Relaxed surfaces of V9B22Ir2Os3 (P-6m2)

Miller indices refer to the conventional cell with roughly a = 3.0 Å, c = 41.1 Å. A slab's termination, or an adsorbate's site, needn't be the most stable one. Unless it was free, the lattice is the bulk crystal's, which may come from another functional.

A (0001) slab (22 B, 2 Ir, 3 Os and 9 V atoms), relaxed in r2SCAN with the first 28 atoms held:
36
Lattice="2.9548 0 0 -1.4774 2.559 0 0 0 53.6023" pbc="T T F"
B 1.477 0.853 11.738
B 0 1.706 11.732
V 0 0 13.259
B 1.477 0.853 14.769
B 0 1.706 14.771
V 0 0 16.285
B 1.477 0.853 17.797
B 0 1.706 17.798
V 0 0 19.311
B 1.477 0.853 20.826
B 0 1.706 20.825
V 0 0 22.338
B 1.477 0.853 23.854
B 0 1.706 23.852
V 0 0 25.363
B 1.477 0.853 26.884
B 0 1.706 26.891
V 0 0 28.395
B 1.477 0.853 29.926
B 0 1.706 29.933
V 0 0 31.343
Ir 0 1.706 33.484
B 1.477 0.853 34.833
Os 0 1.706 36.3
B 1.477 0.853 37.689
B 0 1.706 38.483
Os 1.477 0.853 39.903
B 0 1.706 41.324
V 0 0 7.326
B 1.477 0.853 8.668
B 0 1.706 8.668
V 0 0 10.234
B 1.477 0.853 42.119
Os 0 1.706 43.489
B 1.477 0.853 45.052
Ir 0 1.706 46.256

A (10-19) slab (110 B, 10 Ir, 15 Os and 45 V atoms), relaxed in r2SCAN with the first 114 atoms held:
180
Lattice="2.9548 0 0 1.4774 47.1862 0 0 0 30.0606" pbc="T T F"
V 2.955 0.286 11.506
B 1.477 2.03 11.504
B 2.955 35.313 11.547
V 1.477 37.051 11.541
B 2.955 38.787 11.535
B 2.955 45.737 11.512
Ir 1.477 9.456 11.747
B 2.955 15.068 11.953
B 2.955 5.107 12.247
V 1.477 6.754 12.19
B 2.955 19.073 12.238
Os 1.477 20.701 12.171
B 1.477 13.958 12.31
B 1.477 31.412 12.297
V 2.955 33.161 12.298
B 1.477 34.895 12.291
B 1.477 41.846 12.268
V 2.955 43.583 12.262
B 1.477 45.322 12.258
B 1.477 1.203 12.996
V 2.955 2.932 12.985
B 1.477 4.685 12.988
B 2.955 27.507 13.046
B 2.955 31.001 13.045
B 2.955 37.955 13.024
V 1.477 39.692 13.019
B 2.955 41.43 13.013
B 2.955 10.217 13.15
Os 1.477 11.914 13.121
V 1.477 29.266 13.052
B 2.955 17.547 13.34
Os 1.477 15.891 13.391
Ir 1.477 23.159 13.546
B 2.955 21.565 13.632
B 2.955 0.781 13.737
B 1.477 44.488 13.746
V 2.955 46.224 13.739
V 2.955 25.445 13.847
B 1.477 27.097 13.794
B 1.477 34.064 13.78
V 2.955 35.802 13.775
B 1.477 37.538 13.768
Ir 2.955 8.207 13.98
B 1.477 13.819 14.187
V 2.955 5.505 14.424
Os 2.955 19.452 14.405
B 1.477 3.858 14.48
B 2.955 12.709 14.543
B 1.477 17.824 14.472
B 2.955 30.163 14.531
V 1.477 31.912 14.532
B 2.955 33.646 14.524
B 2.955 40.597 14.502
V 1.477 42.334 14.496
B 2.955 44.073 14.491
V 1.477 1.683 15.219
B 2.955 3.436 15.222
B 1.477 40.181 15.247
B 1.477 47.141 15.229
B 1.477 26.258 15.279
V 2.955 28.017 15.286
B 1.477 29.752 15.278
B 1.477 36.706 15.258
V 2.955 38.443 15.252
B 1.477 8.968 15.383
Os 2.955 10.665 15.355
Os 2.955 14.642 15.624
B 1.477 16.298 15.573
Ir 2.955 21.91 15.779
B 1.477 20.316 15.865
B 2.955 25.848 16.027
B 2.955 32.815 16.014
V 1.477 34.553 16.008
B 2.955 36.289 16.002
B 2.955 43.239 15.979
V 1.477 44.975 15.972
B 2.955 46.719 15.97
V 1.477 24.196 16.08
Ir 1.477 6.958 16.214
B 2.955 12.57 16.42
Os 1.477 18.203 16.638
B 2.955 2.61 16.714
V 1.477 4.256 16.657
B 2.955 16.575 16.705
B 1.477 39.348 16.735
V 2.955 41.085 16.729
B 1.477 42.824 16.725
B 1.477 11.46 16.777
B 1.477 28.914 16.764
V 2.955 30.663 16.765
B 1.477 32.397 16.758
V 2.955 0.434 17.452
B 1.477 2.187 17.455
B 2.955 25.009 17.513
V 1.477 26.768 17.519
B 2.955 28.503 17.512
B 2.955 35.457 17.491
V 1.477 37.194 17.486
B 2.955 38.933 17.48
B 2.955 45.892 17.463
B 2.955 7.719 17.617
Os 1.477 9.416 17.588
B 2.955 15.049 17.807
Os 1.477 13.393 17.858
Ir 1.477 20.661 18.013
B 2.955 19.067 18.099
B 1.477 31.566 18.247
V 2.955 33.304 18.242
B 1.477 35.04 18.235
B 1.477 41.99 18.213
V 2.955 43.726 18.206
B 1.477 45.47 18.204
V 2.955 22.947 18.314
B 1.477 24.599 18.26
Ir 1.477 11.647 7.586
B 2.955 7.585 7.779
V 1.477 9.155 7.959
B 1.477 7.008 8.3
B 1.477 3.697 8.531
B 2.955 12.699 8.518
V 2.955 5.349 8.609
Os 1.477 14.294 8.875
B 2.955 3.153 9.039
B 1.477 47.014 9.292
V 1.477 1.5 9.38
Ir 2.955 10.563 9.666
B 1.477 16.218 9.814
B 2.955 46.471 9.805
B 1.477 6.309 9.973
V 2.955 7.953 9.967
B 2.955 43.14 10.044
B 2.955 15.269 10.06
V 1.477 44.813 10.142
B 1.477 42.589 10.553
B 2.955 2.451 10.724
B 2.955 5.891 10.736
V 1.477 4.16 10.764
B 1.477 39.257 10.839
Os 2.955 13.133 10.943
V 2.955 40.939 10.906
B 1.477 11.477 10.958
Os 2.955 17.14 11.188
B 1.477 18.813 11.192
B 1.477 11.27 18.707
Os 2.955 16.995 18.842
V 1.477 39.837 18.843
B 2.955 10.316 18.933
B 1.477 15.325 18.923
B 2.955 41.52 18.91
B 2.955 27.677 19.014
V 1.477 29.416 18.989
B 2.955 31.139 19.033
B 2.955 38.187 19.196
V 2.955 35.96 19.607
V 2.955 25.544 19.74
B 1.477 37.636 19.706
B 1.477 23.817 19.758
B 1.477 27.259 19.788
Os 2.955 12.245 19.936
B 1.477 34.302 19.947
B 1.477 13.795 20.117
B 1.477 17.88 20.243
Ir 2.955 19.533 20.19
V 1.477 32.079 20.37
V 1.477 21.772 20.524
B 2.955 23.411 20.537
B 2.955 33.756 20.459
B 2.955 30.419 20.72
B 2.955 14.126 21.042
Os 1.477 15.753 21.047
V 2.955 28.205 21.131
B 1.477 29.872 21.222
B 1.477 26.552 21.468
V 1.477 24.357 21.886
B 2.955 26.013 21.978
B 2.955 22.701 22.197
B 2.955 16.845 22.294
Ir 1.477 18.291 22.267
V 2.955 20.571 22.559
B 1.477 22.135 22.73

A (1 0 -1 10) slab (110 B, 10 Ir, 15 Os and 45 V atoms), relaxed in r2SCAN with the first 113 atoms held:
180
Lattice="2.9548 0 0 0 48.4867 0 0 0 30.0421" pbc="T T F"
V 1.477 44.305 11.541
Ir 1.477 8.887 11.627
B 1.477 28.21 11.583
B 0 46.042 11.616
V 0 29.967 11.67
B 1.477 31.7 11.742
B 0 4.52 11.926
V 1.477 6.168 11.946
B 1.477 38.648 12.042
B 0 14.483 12.092
V 0 40.384 12.117
B 1.477 42.12 12.191
V 1.477 26.113 12.288
B 0 27.766 12.311
B 1.477 13.359 12.397
B 1.477 0.586 12.494
V 0 2.313 12.564
B 1.477 4.064 12.647
B 0 18.471 12.561
Os 1.477 20.101 12.569
B 0 34.726 12.618
V 1.477 36.462 12.693
B 0 38.197 12.766
B 0 9.583 13.064
Os 1.477 11.279 13.113
B 0 45.141 13.064
V 1.477 46.875 13.137
B 0 0.13 13.215
B 1.477 30.794 13.188
V 0 32.542 13.27
B 1.477 34.274 13.342
Os 1.477 15.24 13.566
B 0 16.897 13.591
B 1.477 41.219 13.64
V 0 42.954 13.714
Ir 0 7.537 13.801
B 0 26.86 13.756
V 1.477 28.617 13.843
B 1.477 44.692 13.789
B 0 30.35 13.916
B 1.477 3.17 14.1
V 0 4.817 14.119
B 0 20.897 14.068
Ir 1.477 22.493 14.055
B 0 37.297 14.216
B 1.477 13.133 14.265
V 1.477 39.033 14.29
B 0 40.769 14.365
V 0 24.762 14.461
B 1.477 26.415 14.484
B 0 12.008 14.57
V 1.477 0.963 14.737
B 1.477 17.121 14.735
Os 0 18.75 14.743
B 0 47.722 14.668
B 0 2.714 14.821
B 1.477 33.375 14.792
V 0 35.112 14.866
B 1.477 36.846 14.94
B 1.477 8.232 15.237
B 1.477 43.79 15.238
Os 0 9.929 15.287
V 0 45.524 15.311
B 0 29.444 15.362
V 1.477 31.191 15.443
B 1.477 47.266 15.389
B 0 32.924 15.516
Os 0 13.889 15.739
B 1.477 15.546 15.764
B 0 39.869 15.814
B 1.477 25.509 15.93
V 1.477 41.604 15.888
Ir 1.477 6.186 15.974
V 0 27.266 16.017
B 0 43.341 15.963
B 1.477 28.999 16.09
B 1.477 19.546 16.241
Ir 0 21.142 16.229
B 0 1.819 16.273
V 1.477 3.467 16.293
B 0 11.782 16.439
B 1.477 35.947 16.389
V 0 37.682 16.464
B 1.477 39.419 16.539
V 1.477 23.412 16.635
B 1.477 10.658 16.744
B 0 25.065 16.658
B 1.477 46.371 16.841
B 0 15.77 16.908
Os 1.477 17.4 16.916
V 0 48.099 16.911
B 1.477 1.363 16.994
B 0 32.025 16.965
V 1.477 33.761 17.04
B 0 35.496 17.114
B 0 6.882 17.411
B 0 42.44 17.411
Os 1.477 8.578 17.46
B 1.477 28.093 17.535
V 1.477 44.173 17.484
V 0 29.841 17.617
B 0 45.916 17.563
B 1.477 31.573 17.689
Os 1.477 12.539 17.913
B 0 14.196 17.938
B 1.477 38.518 17.987
B 0 24.159 18.103
V 0 40.253 18.061
B 1.477 41.991 18.137
V 1.477 25.915 18.191
B 0 27.648 18.263
B 0 18.196 18.415
Ir 1.477 19.792 18.402
B 0 7.201 7.577
Ir 1.477 11.266 7.57
V 1.477 8.762 7.831
B 1.477 3.284 8.147
B 1.477 6.6 8.07
V 0 4.931 8.302
B 0 2.719 8.629
B 0 12.274 8.551
B 0 47.877 8.723
V 1.477 1.053 8.89
Os 1.477 13.851 8.981
B 1.477 47.308 9.2
B 1.477 43.965 9.294
V 0 45.633 9.469
Ir 0 10.089 9.6
B 1.477 5.826 9.71
V 0 7.468 9.781
B 0 43.391 9.772
B 0 40.037 9.881
B 1.477 15.73 10.008
V 1.477 41.711 10.045
B 0 14.772 10.209
B 0 1.938 10.279
V 1.477 3.643 10.4
B 1.477 39.467 10.367
B 0 5.372 10.453
B 1.477 36.123 10.454
V 0 37.793 10.63
B 1.477 10.943 10.933
B 0 35.549 10.937
B 1.477 46.506 10.85
B 1.477 1.472 11.027
Os 0 12.597 10.993
V 0 48.226 10.977
B 0 32.204 11.07
V 1.477 33.884 11.215
Os 0 16.588 11.422
B 0 42.583 11.423
B 1.477 18.26 11.505
V 1.477 36.34 18.517
B 1.477 10.374 18.663
B 0 38.017 18.662
B 0 9.413 18.845
V 0 22.082 18.796
B 0 34.673 18.794
B 1.477 23.732 18.865
B 1.477 14.417 19.071
Os 0 16.08 19.064
V 0 32.432 19.102
B 1.477 34.099 19.278
B 1.477 30.757 19.361
V 1.477 28.522 19.677
B 0 30.188 19.848
Os 0 11.294 19.938
B 0 26.852 19.927
B 1.477 12.828 20.183
V 0 24.637 20.257
B 1.477 26.292 20.425
B 1.477 16.996 20.469
Ir 0 18.646 20.451
B 1.477 22.962 20.497
V 1.477 20.821 20.836
B 0 22.371 21.015
B 0 13.109 21.14
Os 1.477 14.722 21.207
B 0 15.764 22.506
Ir 1.477 17.139 22.479
